Relaxed structures from a DFT study of S substituting for Ir at the metastable form of the coincidence interface of IrAl(110) with O-terminated α-quartz SiO2(0001)

They can include metastable forms and reference structures, such as a clean host or a free molecule. Learned potentials proposed many of the starting structures, and made any amorphous part.

A periodic cell (Al64Ir63S), relaxed in r2SCAN:
128
Lattice="11.9744 0 0 0 11.9744 0 0 0 11.9744" pbc="T T T"
Al 1.452 1.447 1.441
Al 1.453 10.523 1.442
Al 4.489 1.49 1.485
Al 7.487 1.501 1.495
Al 10.492 1.542 1.533
Al 1.501 4.493 1.489
Al 4.488 4.482 1.488
Al 7.487 4.489 1.489
Al 10.487 4.493 1.483
Al 1.502 7.475 1.489
Al 4.488 7.486 1.487
Al 7.487 7.479 1.49
Al 10.487 7.476 1.483
Al 10.488 10.424 1.539
Al 4.488 10.479 1.485
Al 7.487 10.468 1.495
Ir 0.012 2.998 2.995
Ir 2.993 2.986 2.983
Ir 5.99 2.99 2.988
Ir 8.981 3 2.997
Ir 0.004 5.985 2.993
Ir 2.998 5.985 2.987
Ir 5.987 5.984 2.986
Ir 8.984 5.984 2.988
Ir 0.012 8.972 2.994
Ir 2.993 8.983 2.982
Ir 5.99 8.978 2.988
Ir 8.98 8.968 2.998
Ir 2.999 11.972 2.989
Ir 5.989 11.972 2.99
Ir 8.983 11.972 2.991
Ir 0.037 0 3.06
Al 1.501 1.495 4.487
Al 4.488 1.492 4.478
Al 7.487 1.494 4.484
Al 10.487 1.488 4.487
Al 1.503 4.488 4.483
Al 4.489 4.484 4.479
Al 7.484 4.491 4.487
Al 10.485 4.488 4.484
Al 1.503 7.481 4.483
Al 4.489 7.485 4.479
Al 7.483 7.477 4.488
Al 10.486 7.481 4.484
Al 1.501 10.475 4.486
Al 4.489 10.477 4.478
Al 7.487 10.475 4.484
Al 10.487 10.482 4.487
Ir 0.005 2.994 5.981
Ir 2.997 2.99 5.981
Ir 5.987 2.988 5.981
Ir 8.984 2.991 5.981
Ir 0.006 5.984 5.981
Ir 2.998 5.984 5.981
Ir 5.984 5.984 5.981
Ir 8.986 5.984 5.981
Ir 0.005 8.975 5.981
Ir 2.998 8.979 5.981
Ir 5.987 8.981 5.981
Ir 8.984 8.978 5.981
Ir 2.999 11.972 5.98
Ir 5.987 11.972 5.981
Ir 8.977 11.972 5.98
Ir 11.972 11.971 5.982
Al 1.502 1.494 7.476
Al 4.489 1.492 7.485
Al 7.487 1.495 7.478
Al 10.487 1.487 7.476
Al 1.503 4.488 7.48
Al 4.489 4.484 7.483
Al 7.483 4.492 7.475
Al 10.485 4.488 7.479
Al 1.503 7.481 7.48
Al 4.49 7.485 7.483
Al 7.483 7.477 7.475
Al 10.486 7.481 7.479
Al 1.502 10.475 7.475
Al 4.489 10.477 7.485
Al 7.487 10.475 7.478
Al 10.487 10.481 7.476
Ir 0.039 11.973 8.903
Ir 0.012 2.998 8.968
Ir 2.993 2.986 8.98
Ir 5.99 2.99 8.975
Ir 8.98 3.001 8.965
Ir 0.005 5.985 8.969
Ir 2.998 5.984 8.975
Ir 5.987 5.984 8.977
Ir 8.984 5.984 8.974
Ir 0.013 8.971 8.968
Ir 2.994 8.983 8.98
Ir 5.99 8.978 8.975
Ir 8.98 8.968 8.964
Ir 3.001 11.972 8.973
Ir 5.989 11.972 8.972
Ir 8.982 11.972 8.971
Al 10.49 1.545 10.427
Al 10.487 10.423 10.423
Al 1.452 1.447 10.522
Al 4.489 1.49 10.478
Al 7.487 1.5 10.467
Al 1.501 4.493 10.473
Al 4.488 4.482 10.475
Al 7.487 4.489 10.473
Al 10.488 4.493 10.479
Al 1.501 7.475 10.473
Al 4.488 7.486 10.475
Al 7.487 7.48 10.473
Al 10.487 7.476 10.479
Al 1.455 10.522 10.521
Al 4.489 10.479 10.478
Al 7.487 10.469 10.467
Ir 8.901 -0.001 11.969
Ir 2.999 2.993 11.969
Ir 5.988 2.993 11.968
Ir 8.982 2.994 11.969
Ir 0.037 3.064 11.97
Ir 3 5.984 11.968
Ir 5.987 5.985 11.968
Ir 8.976 5.983 11.968
Ir 11.971 5.984 11.968
Ir 0.038 8.904 11.969
Ir 3 8.976 11.968
Ir 5.988 8.975 11.968
Ir 8.981 8.974 11.969
Ir 3.014 11.973 11.969
Ir 5.996 11.971 11.968
S 11.36 11.957 11.963

A periodic cell (Al63Ir62O72SSi30), relaxed in r2SCAN with the first 38 atoms held:
228
Lattice="0 8.4671 0 -14.9678 0 0 -0.5957 -0.9874 24.3808" pbc="T T T"
Al -13.239 5.797 0.033
Ir -11.657 3.868 0.146
Al -4.309 5.951 0.081
Ir -5.744 3.912 0.221
Ir -14.895 3.961 0.208
Ir -8.651 4.042 0.193
Ir -2.749 4.044 0.239
Ir -8.664 8.09 0.151
Ir -14.698 8.233 0.214
Ir -11.919 8.235 0.2
Ir -2.847 8.153 0.22
Ir -5.692 8.268 0.215
Si -12.256 1.557 21.5
Si -9.775 5.786 21.554
Si -14.774 5.717 21.72
Si -7.332 1.705 21.752
Si -2.222 1.683 21.795
Si -4.748 5.97 21.777
O -13.635 0.93 21.986
O -1.036 4.882 22.315
O -11.019 5.281 22.415
O -5.954 1.797 22.627
O -8.52 5.962 22.594
O -3.39 6.124 22.657
O -8.517 1.455 22.835
O -11.308 1.643 22.833
O -3.344 1.231 22.923
O -0.981 1.627 22.895
O -5.862 5.511 22.922
O -13.757 5.891 22.994
Al -14.227 0.885 23.607
Al -2.142 5.131 23.638
Al -4.931 0.855 23.801
Al -7.631 5.021 23.814
Al -10.921 5.033 24.148
Al -10.831 0.613 24.221
Al -1.972 0.691 24.34
Al -7.91 0.736 24.374
Al -13.239 3.762 2.089
Al -10.239 3.789 2.135
Al -10.266 8.012 2.077
Al -1.273 8.019 2.147
Ir -14.773 1.712 2.197
Ir -11.743 1.67 2.179
Ir -8.775 1.66 2.155
Ir -5.78 1.687 2.217
Ir -2.79 1.677 2.191
Al -7.262 3.799 2.178
Al -4.272 3.779 2.198
Al -1.305 3.812 2.227
Ir -14.749 5.906 2.182
Ir -11.762 5.901 2.153
Ir -8.778 5.912 2.186
Ir -5.783 5.911 2.203
Ir -2.774 5.936 2.241
Al -13.279 8.04 2.213
Al -7.261 8.006 2.171
Al -4.282 8.04 2.227
Al -13.256 1.687 4.238
Al -10.282 1.674 4.228
Al -13.27 5.914 4.229
Al -10.258 5.915 4.234
Al -7.273 1.674 4.252
Al -4.276 1.681 4.276
Al -1.294 1.686 4.251
Ir -14.75 3.793 4.296
Ir -11.763 3.8 4.266
Ir -8.77 3.775 4.283
Ir -5.778 3.796 4.314
Ir -2.79 3.799 4.317
Al -7.285 5.918 4.257
Al -4.284 5.921 4.272
Al -1.273 5.925 4.272
Ir -14.767 8.041 4.299
Ir -11.761 8.012 4.272
Ir -8.779 8.029 4.28
Ir -5.782 8.02 4.311
Ir -2.775 8.032 4.323
Ir -11.768 1.671 6.337
Ir -11.771 5.908 6.343
Ir -14.762 1.669 6.375
Ir -8.781 1.664 6.351
Ir -5.775 1.66 6.368
Ir -2.781 1.685 6.385
Al -13.271 3.795 6.395
Al -10.272 3.789 6.398
Al -7.265 3.791 6.417
Al -4.285 3.793 6.444
Al -1.264 3.794 6.412
Ir -14.757 5.92 6.367
Ir -8.763 5.907 6.36
Ir -5.783 5.917 6.393
Ir -2.777 5.903 6.384
Al -13.266 8.028 6.421
Al -10.279 8.027 6.395
Al -7.281 8.028 6.432
Al -4.264 8.032 6.436
Al -1.296 8.036 6.462
Ir -11.774 3.795 8.419
Ir -8.795 3.77 8.442
Al -10.256 5.918 8.427
Al -13.251 1.697 8.467
Al -10.321 1.666 8.497
Al -7.282 1.713 8.475
Al -1.303 1.662 8.547
Ir -14.77 3.807 8.47
Ir -5.747 3.774 8.466
Ir -2.742 3.791 8.481
Al -13.299 5.899 8.504
Al -7.292 5.858 8.549
Al -4.25 5.922 8.498
Al -1.275 5.942 8.524
Ir -14.738 8.028 8.512
Ir -11.769 8.03 8.468
Ir -2.811 8.044 8.502
Ir -8.78 8.057 8.468
Ir -5.794 8.057 8.489
Al -4.258 1.669 8.553
Ir -11.751 5.823 10.432
Ir -14.714 1.666 10.48
Ir -8.812 1.785 10.517
Ir -5.749 5.925 10.496
Ir -8.863 6.004 10.502
Ir -11.771 1.752 10.569
Ir -5.822 1.823 10.552
Al -10.274 3.84 10.613
Ir -14.775 5.934 10.588
Ir -2.736 6.036 10.562
Al -7.289 7.924 10.647
Ir -2.852 1.577 10.682
Al -4.164 3.875 10.66
Ir -13.26 -0.431 10.852
Ir -1.209 3.791 10.891
Al -10.492 7.914 11.14
Al -13.302 3.738 11.202
Al -1.152 -0.375 11.329
Al -4.354 7.847 11.251
S -7.357 1.143 12.183
Al -7.087 5.59 12.496
Al -4.441 1.594 12.634
Al -10.281 1.71 12.603
Al -12.842 6.042 12.587
Al -1.947 5.221 12.803
Al -1.121 2.219 12.854
O -10.401 -0.057 12.995
O -13.148 4.268 13.013
O -4.774 -0.13 13.084
O -1.065 0.281 13.105
O -7.857 4.185 13.071
O -2.284 3.709 13.743
O -6.724 6.656 13.8
O -14.809 2.487 14.01
O -9.761 2.582 13.962
O -1.981 6.483 13.988
O -12.155 6.682 14.017
O -4.518 2.452 14.098
Si -5.786 7.823 14.33
Si -13.785 3.629 14.42
Si -8.623 3.647 14.372
Si -11.139 7.853 14.387
Si -1.328 7.856 14.488
Si -3.519 3.47 14.806
O -11.936 0.65 14.992
O -6.648 0.569 14.955
O -14.527 4.905 15.083
O -9.364 4.876 15.106
O -4.305 4.822 15.163
O -2.243 0.417 15.346
O -7.52 3.022 15.393
O -12.638 3.105 15.44
O -15.036 7.445 15.449
O -9.993 7.394 15.427
O -4.838 7.34 15.543
Si -6.976 1.677 16.082
O -2.819 2.891 16.134
Si -12.091 1.756 16.16
Si -9.505 6.044 16.182
Si -14.566 6.073 16.198
Si -4.483 5.968 16.287
Si -2.242 1.454 16.586
O -10.662 1.988 16.875
O -5.631 1.986 16.944
O -13.118 6.297 16.863
O -8.097 6.318 16.927
O -8.125 1.135 17.086
O -0.763 1.68 17.146
O -3.101 6.207 17.059
O -13.143 1.241 17.286
O -10.6 5.584 17.271
O -5.613 5.556 17.364
O -0.607 5.593 17.379
O -3.261 0.93 17.719
Si -9.519 1.389 17.854
Si -12.044 5.76 17.946
Si -7.077 5.718 18.019
Si -14.496 1.418 18.144
Si -2.015 5.76 18.146
Si -4.713 1.482 18.171
O -9.961 -0.043 18.464
O -12.48 4.329 18.551
O -7.556 4.272 18.551
O -5.424 0.238 18.887
O -2.501 4.409 18.898
O -14.827 0.088 19.005
O -9.321 2.43 19.078
O -11.948 6.837 19.145
O -14.385 2.661 19.166
O -4.506 2.696 19.221
O -7.024 6.694 19.316
O -1.909 6.911 19.264
Si -10.868 -0.567 19.697
Si -8.474 3.635 19.718
Si -13.348 3.743 19.778
Si -3.545 3.763 19.943
Si -6.25 -0.548 20.004
Si -0.947 -0.521 20.029
O -11.62 0.701 20.308
O -9.437 4.744 20.358
O -14.162 4.96 20.446
O -1.926 0.617 20.647
O -4.513 4.866 20.632
O -7.275 0.447 20.739
O -12.43 3.053 20.902
O -7.527 3.066 20.913
O -9.984 7.229 20.858
O -2.688 3.046 21.12
O -5.203 7.362 21.121
O -15.195 7.198 21.25

A periodic cell (Al63Ir62O72SSi30), relaxed in r2SCAN with the first 38 atoms held:
228
Lattice="0 8.4671 0 -14.9678 0 0 -0.5957 -0.9874 24.3808" pbc="T T T"
Al -13.239 5.797 0.033
Ir -11.657 3.868 0.146
Al -4.309 5.951 0.081
Ir -5.744 3.912 0.221
Ir -14.895 3.961 0.208
Ir -8.651 4.042 0.193
Ir -2.749 4.044 0.239
Ir -8.664 8.09 0.151
Ir -14.698 8.233 0.214
Ir -11.919 8.235 0.2
Ir -2.847 8.153 0.22
Ir -5.692 8.268 0.215
Si -12.256 1.557 21.5
Si -9.775 5.786 21.554
Si -14.774 5.717 21.72
Si -7.332 1.705 21.752
Si -2.222 1.683 21.795
Si -4.748 5.97 21.777
O -13.635 0.93 21.986
O -1.036 4.882 22.315
O -11.019 5.281 22.415
O -5.954 1.797 22.627
O -8.52 5.962 22.594
O -3.39 6.124 22.657
O -8.517 1.455 22.835
O -11.308 1.643 22.833
O -3.344 1.231 22.923
O -0.981 1.627 22.895
O -5.862 5.511 22.922
O -13.757 5.891 22.994
Al -14.227 0.885 23.607
Al -2.142 5.131 23.638
Al -4.931 0.855 23.801
Al -7.631 5.021 23.814
Al -10.921 5.033 24.148
Al -10.831 0.613 24.221
Al -1.972 0.691 24.34
Al -7.91 0.736 24.374
Al -13.24 3.764 2.091
Al -10.239 3.79 2.136
Al -10.266 8.018 2.079
Al -1.273 8.023 2.15
Ir -14.769 1.715 2.2
Ir -11.74 1.672 2.188
Ir -8.775 1.662 2.157
Ir -5.783 1.688 2.227
Ir -2.792 1.68 2.196
Al -7.263 3.801 2.179
Al -4.272 3.782 2.201
Al -1.304 3.815 2.23
Ir -14.749 5.909 2.184
Ir -11.762 5.903 2.153
Ir -8.779 5.917 2.184
Ir -5.785 5.915 2.204
Ir -2.775 5.939 2.243
Al -13.277 8.045 2.216
Al -7.262 8.013 2.175
Al -4.283 8.044 2.231
Al -10.275 1.68 4.247
Al -1.289 1.693 4.249
Al -13.271 5.919 4.231
Al -10.264 5.919 4.229
Al -13.247 1.691 4.256
Al -7.281 1.683 4.275
Al -4.287 1.688 4.293
Ir -14.745 3.798 4.301
Ir -11.764 3.804 4.272
Ir -8.773 3.778 4.276
Ir -5.781 3.803 4.319
Ir -2.793 3.806 4.32
Al -7.29 5.922 4.258
Al -4.283 5.928 4.271
Al -1.273 5.93 4.278
Ir -14.764 8.047 4.302
Ir -11.76 8.017 4.28
Ir -8.779 8.04 4.288
Ir -5.787 8.028 4.324
Ir -2.776 8.04 4.326
Ir -8.788 5.901 6.339
Ir -14.757 1.679 6.379
Ir -11.754 1.672 6.363
Ir -8.786 1.687 6.388
Ir -5.787 1.678 6.407
Ir -2.771 1.697 6.379
Al -13.26 3.798 6.415
Al -10.282 3.784 6.396
Al -7.269 3.791 6.415
Al -1.261 3.807 6.413
Ir -14.752 5.927 6.372
Ir -11.778 5.918 6.351
Ir -5.785 5.923 6.393
Ir -2.786 5.914 6.386
Al -13.261 8.039 6.433
Al -10.281 8.044 6.403
Al -7.296 8.048 6.443
Al -4.268 8.045 6.44
Al -4.299 3.803 6.456
Al -1.286 8.041 6.461
Ir -11.739 3.788 8.436
Al -10.284 5.945 8.425
Al -13.243 1.718 8.473
Al -4.214 1.685 8.502
Al -1.289 1.675 8.532
Ir -14.772 3.82 8.477
Ir -8.752 3.827 8.464
Ir -5.794 3.801 8.52
Ir -2.754 3.816 8.474
Al -13.283 5.91 8.521
Al -4.271 5.948 8.529
Al -7.301 5.951 8.477
Al -1.277 5.955 8.517
Ir -14.723 8.038 8.516
Ir -2.796 8.049 8.494
Ir -11.762 8.067 8.498
Ir -8.806 8.106 8.478
Ir -5.792 8.075 8.501
Al -7.331 1.731 8.639
Al -10.24 1.694 8.698
Ir -14.726 1.651 10.475
Ir -11.756 5.758 10.458
Ir -5.869 5.898 10.488
Ir -8.849 5.971 10.47
Ir -5.554 1.78 10.562
Ir -14.803 5.934 10.567
Ir -2.746 6.057 10.566
Al -7.379 8.005 10.559
Ir -2.768 1.565 10.673
Ir -11.835 1.812 10.652
Al -10.189 3.724 10.702
Al -4.139 3.923 10.686
Ir -7.627 3.575 10.908
Ir -1.237 3.764 10.893
Ir -13.265 8.021 10.896
Al -10.589 7.904 11.11
Al -13.403 3.767 11.227
Al -1.142 -0.378 11.334
Al -4.43 7.814 11.253
S -7.504 1.454 11.834
Al -7.231 5.757 12.5
Al -12.892 6.112 12.589
Al -4.379 1.56 12.672
Al -1.064 2.178 12.825
Al -1.961 5.243 12.792
O -10.34 -0.106 12.948
Al -10.843 1.672 12.876
O -13.215 4.344 13.034
O -4.809 -0.149 13.105
O -1.037 0.271 13.125
O -7.648 4.151 13.09
O -2.279 3.746 13.744
O -9.759 2.655 13.777
O -6.878 6.778 13.826
O -14.8 2.49 14.031
O -1.983 6.488 14.004
O -12.195 6.731 14.05
O -4.485 2.445 14.119
Si -8.62 3.649 14.306
Si -11.094 7.835 14.331
Si -5.848 7.875 14.34
Si -13.822 3.674 14.429
Si -1.337 7.861 14.501
O -11.768 0.845 14.723
Si -3.503 3.499 14.801
O -6.671 0.677 14.898
O -9.331 4.968 14.929
O -14.573 4.905 15.143
O -4.32 4.841 15.152
O -2.267 0.427 15.339
O -7.635 3.05 15.445
O -12.616 3.157 15.403
O -10.032 7.427 15.464
O -15.049 7.463 15.478
O -4.941 7.349 15.567
Si -7.004 1.713 16.084
Si -12.074 1.787 16.073
O -2.807 2.926 16.137
Si -9.509 6.03 16.124
Si -14.592 6.091 16.234
Si -4.516 5.979 16.282
Si -2.255 1.475 16.573
O -10.662 1.953 16.827
O -5.66 2.02 16.942
O -13.131 6.302 16.875
O -8.118 6.278 16.898
O -8.127 1.116 17.087
O -13.158 1.172 17.113
O -0.767 1.675 17.124
O -3.133 6.236 17.053
O -10.621 5.505 17.166
O -5.63 5.533 17.361
O -0.633 5.624 17.413
O -3.282 0.954 17.699
Si -9.524 1.383 17.843
Si -12.028 5.739 17.915
Si -7.093 5.709 18.01
Si -14.469 1.38 18.068
Si -4.733 1.498 18.162
Si -2.055 5.79 18.153
O -9.96 -0.04 18.463
O -12.462 4.321 18.541
O -7.569 4.268 18.55
O -14.808 0.06 18.947
O -5.438 0.246 18.869
O -2.53 4.434 18.9
O -9.353 2.448 19.047
O -14.298 2.613 19.092
O -11.892 6.808 19.111
O -4.522 2.703 19.218
O -7.048 6.71 19.286
O -1.945 6.948 19.262
Si -10.859 -0.571 19.699
Si -8.492 3.633 19.713
Si -13.334 3.729 19.764
Si -3.56 3.764 19.945
Si -6.258 -0.547 19.989
Si -0.93 -0.512 20.002
O -11.639 0.684 20.302
O -9.449 4.749 20.348
O -14.176 4.917 20.448
O -1.881 0.642 20.634
O -4.53 4.858 20.639
O -7.276 0.448 20.734
O -12.414 3.048 20.89
O -7.546 3.056 20.901
O -9.976 7.234 20.863
O -2.695 3.041 21.111
O -5.208 7.351 21.097
O -15.169 7.189 21.206

A periodic cell (Al63Ir63O72Si30), relaxed in r2SCAN with the first 38 atoms held:
228
Lattice="0 8.4671 0 -14.9678 0 0 -0.5957 -0.9874 24.3808" pbc="T T T"
Al -13.239 5.797 0.033
Ir -11.657 3.868 0.146
Al -4.309 5.951 0.081
Ir -5.744 3.912 0.221
Ir -14.895 3.961 0.208
Ir -8.651 4.042 0.193
Ir -2.749 4.044 0.239
Ir -8.664 8.09 0.151
Ir -14.698 8.233 0.214
Ir -11.919 8.235 0.2
Ir -2.847 8.153 0.22
Ir -5.692 8.268 0.215
Si -12.256 1.557 21.5
Si -9.775 5.786 21.554
Si -14.774 5.717 21.72
Si -7.332 1.705 21.752
Si -2.222 1.683 21.795
Si -4.748 5.97 21.777
O -13.635 0.93 21.986
O -1.036 4.882 22.315
O -11.019 5.281 22.415
O -5.954 1.797 22.627
O -8.52 5.962 22.594
O -3.39 6.124 22.657
O -8.517 1.455 22.835
O -11.308 1.643 22.833
O -3.344 1.231 22.923
O -0.981 1.627 22.895
O -5.862 5.511 22.922
O -13.757 5.891 22.994
Al -14.227 0.885 23.607
Al -2.142 5.131 23.638
Al -4.931 0.855 23.801
Al -7.631 5.021 23.814
Al -10.921 5.033 24.148
Al -10.831 0.613 24.221
Al -1.972 0.691 24.34
Al -7.91 0.736 24.374
Al -13.24 3.765 2.088
Al -10.239 3.792 2.131
Al -10.266 8.019 2.078
Al -1.272 8.024 2.148
Ir -14.767 1.715 2.196
Ir -11.74 1.673 2.184
Ir -8.774 1.663 2.154
Ir -5.781 1.689 2.222
Ir -2.79 1.681 2.192
Al -7.261 3.803 2.174
Al -4.27 3.783 2.195
Al -1.301 3.817 2.226
Ir -14.747 5.91 2.182
Ir -11.762 5.905 2.151
Ir -8.778 5.919 2.181
Ir -5.783 5.917 2.201
Ir -2.772 5.941 2.239
Al -13.276 8.046 2.214
Al -7.26 8.014 2.173
Al -4.282 8.045 2.228
Al -10.276 1.681 4.24
Al -1.284 1.694 4.243
Al -13.269 5.921 4.229
Al -10.264 5.924 4.225
Al -13.247 1.692 4.25
Al -7.277 1.684 4.266
Al -4.283 1.689 4.285
Ir -14.743 3.8 4.296
Ir -11.763 3.806 4.264
Ir -8.772 3.782 4.267
Ir -5.777 3.806 4.308
Ir -2.788 3.808 4.311
Al -7.287 5.928 4.252
Al -4.279 5.932 4.264
Al -1.272 5.933 4.273
Ir -14.762 8.048 4.299
Ir -11.758 8.019 4.277
Ir -8.777 8.043 4.286
Ir -5.785 8.032 4.32
Ir -2.774 8.041 4.323
Ir -11.773 5.923 6.347
Ir -8.785 5.902 6.333
Ir -14.754 1.679 6.376
Ir -11.753 1.672 6.356
Ir -8.782 1.695 6.377
Ir -5.781 1.682 6.397
Ir -2.765 1.696 6.369
Al -13.261 3.801 6.406
Al -10.286 3.791 6.376
Al -7.263 3.796 6.388
Al -4.28 3.808 6.428
Al -1.258 3.809 6.407
Ir -14.753 5.929 6.367
Ir -5.777 5.927 6.383
Ir -2.781 5.918 6.381
Al -13.262 8.04 6.429
Al -10.274 8.047 6.401
Al -4.269 8.046 6.442
Al -7.287 8.052 6.44
Al -1.285 8.042 6.455
Ir -11.735 3.794 8.417
Ir -8.75 3.841 8.443
Al -10.282 5.957 8.435
Al -13.234 1.72 8.471
Al -4.207 1.687 8.475
Al -1.292 1.681 8.53
Ir -14.77 3.82 8.469
Ir -5.782 3.816 8.474
Ir -2.753 3.818 8.462
Al -13.301 5.91 8.508
Al -7.295 5.978 8.462
Al -4.268 5.957 8.526
Al -1.277 5.951 8.522
Ir -14.731 8.037 8.514
Ir -2.79 8.049 8.492
Ir -11.763 8.059 8.491
Ir -8.792 8.108 8.472
Ir -5.781 8.075 8.512
Al -10.241 1.695 8.65
Al -7.339 1.719 8.6
Ir -11.801 5.736 10.44
Ir -14.713 1.649 10.464
Ir -5.636 1.769 10.495
Ir -5.883 5.909 10.474
Ir -8.812 6.038 10.474
Ir -2.822 1.575 10.648
Ir -11.767 1.808 10.619
Al -10.17 3.817 10.623
Ir -14.811 5.931 10.598
Ir -2.751 6.047 10.565
Al -7.397 -0.274 10.685
Ir -7.456 3.658 10.724
Al -4.149 3.921 10.657
Ir -1.238 3.744 10.888
Ir -13.271 8.022 10.857
Al -10.655 7.817 11.132
Al -13.399 3.737 11.236
Al -1.175 -0.367 11.323
Al -4.406 7.821 11.261
Ir -7.631 1.754 12.177
Al -10.156 1.625 12.451
Al -7.297 5.805 12.501
Al -4.493 1.605 12.634
Al -12.924 6.061 12.582
Al -1.934 5.237 12.782
Al -1.08 2.212 12.859
O -10.394 -0.105 12.96
O -13.18 4.28 13.034
O -4.78 -0.124 13.106
O -1.087 0.294 13.111
O -7.407 4.343 13.414
O -9.169 2.422 13.691
O -7 7.007 13.692
O -2.232 3.731 13.75
O -14.782 2.46 14.038
O -1.985 6.485 13.989
O -12.216 6.705 14.006
O -4.461 2.467 14.096
Si -5.875 -0.529 14.302
Si -13.774 3.618 14.444
Si -11.146 7.831 14.352
Si -8.405 3.671 14.458
Si -1.338 7.859 14.487
Si -3.471 3.493 14.801
O -6.646 0.785 14.871
O -11.861 0.661 14.987
O -9.477 4.735 15.027
O -14.524 4.875 15.131
O -4.27 4.846 15.151
O -2.252 0.403 15.37
O -12.593 3.097 15.436
O -9.998 7.298 15.358
O -15.029 7.446 15.426
O -5.042 7.317 15.534
O -7.528 3.113 15.688
O -2.79 2.903 16.136
Si -9.559 5.938 16.113
Si -12.049 1.749 16.166
Si -6.938 1.701 16.177
Si -14.595 6.078 16.202
Si -4.539 5.979 16.268
Si -2.202 1.47 16.585
O -10.592 1.979 16.841
O -8.133 6.175 16.837
O -13.162 6.309 16.898
O -5.561 1.937 16.983
O -8.071 1.052 17.135
O -0.701 1.689 17.095
O -3.181 6.294 17.063
O -10.652 5.526 17.216
O -13.091 1.237 17.301
O -5.642 5.501 17.344
O -0.684 5.626 17.349
O -3.177 0.959 17.764
Si -9.488 1.362 17.862
Si -12.069 5.741 17.942
Si -7.107 5.687 17.985
Si -14.471 1.406 18.131
Si -2.083 5.799 18.127
Si -4.646 1.453 18.218
O -9.976 -0.058 18.455
O -12.502 4.309 18.541
O -7.551 4.261 18.585
O -5.35 0.189 18.895
O -2.56 4.431 18.86
O -14.842 0.073 18.974
O -9.305 2.411 19.079
O -11.927 6.805 19.145
O -14.382 2.636 19.172
O -7.072 6.739 19.225
O -4.502 2.666 19.272
O -1.943 6.92 19.27
Si -10.871 -0.578 19.699
Si -8.483 3.628 19.736
Si -13.356 3.73 19.782
Si -6.264 -0.556 19.975
Si -0.954 -0.523 20.017
Si -3.544 3.764 19.95
O -11.629 0.688 20.307
O -9.456 4.74 20.352
O -14.166 4.946 20.448
O -1.922 0.618 20.647
O -4.517 4.858 20.641
O -7.265 0.473 20.699
O -12.42 3.05 20.895
O -7.541 3.078 20.938
O -9.975 7.231 20.857
O -2.658 3.054 21.109
O -5.25 7.334 21.108
O -15.188 7.193 21.227
